Relaxed point defects in CuGaSSe (Cc)

Each is one defect in a periodic cell, named by the atoms that it adds and removes. Nearby atoms may have rearranged, and its site needn't be the most stable one. Unless it was free, the lattice is the bulk crystal's, which may come from another functional.

One Cu vacancy (Cu15Ga16S16Se16), relaxed in r2SCAN:
63
Lattice="7.6892 0 10.7659 0.0363 7.7267 -10.7922 -0.0363 7.7267 10.7922" pbc="T T T"
Se 0.027 8.718 -6.758
Ga 0.08 6.716 -5.415
S 1.959 6.749 -4.061
Se 1.937 10.595 -4.045
Ga 2.01 4.873 -2.698
Cu 1.855 8.572 -2.698
S 0.018 8.701 -1.351
Se 3.865 8.709 -1.356
Se 0.019 12.654 -1.268
Ga 0.066 2.816 -0.037
Ga 3.963 6.714 0.022
Ga 0.059 10.615 -0.036
Cu 3.773 10.736 -0.008
S 1.935 2.887 1.336
Se 1.921 6.739 1.342
S 5.83 6.736 1.313
S 1.933 10.623 1.34
Se 5.793 10.59 1.33
Se 1.848 14.483 1.258
Ga 1.995 0.964 2.648
Ga 5.828 4.901 2.65
Cu 1.826 12.505 2.644
Cu 1.828 4.712 2.688
Cu 5.69 8.544 2.667
Ga 1.985 8.743 2.686
S -0.003 4.839 4.047
Se 3.837 4.848 4.038
S 3.864 8.705 4.035
S -0.006 12.565 4.028
Se 3.835 12.585 4.022
Ga 3.899 2.848 5.383
Ga 0.041 6.716 5.413
Cu 3.748 6.872 5.386
Ga 3.91 10.59 5.383
Cu 7.619 10.732 5.369
Cu 3.763 14.599 5.387
S 5.779 2.891 6.719
S 1.922 6.738 6.747
Se 5.769 6.739 6.722
Se 1.907 10.598 6.741
S 5.79 10.628 6.73
Se 5.766 14.469 6.743
Ga 5.864 1.027 8.105
Cu 5.677 4.716 8.078
Ga 1.923 4.859 8.129
Cu 1.79 8.573 8.102
Ga 5.827 8.741 8.078
Cu 5.741 12.444 8.121
S 3.846 4.84 9.428
Se 7.693 4.858 9.422
Se 3.825 8.708 9.43
S 3.856 12.569 9.429
S -0.023 8.68 9.453
Ga 3.853 6.709 10.814
Cu 7.599 6.877 10.768
Cu 3.737 10.735 10.778
S 5.768 6.749 12.118
Se 5.753 10.593 12.123
Ga 5.81 4.868 13.462
Cu 5.659 8.577 13.472
S 3.824 8.698 14.82
Se 7.673 8.717 14.821
Cu 7.579 10.748 16.162
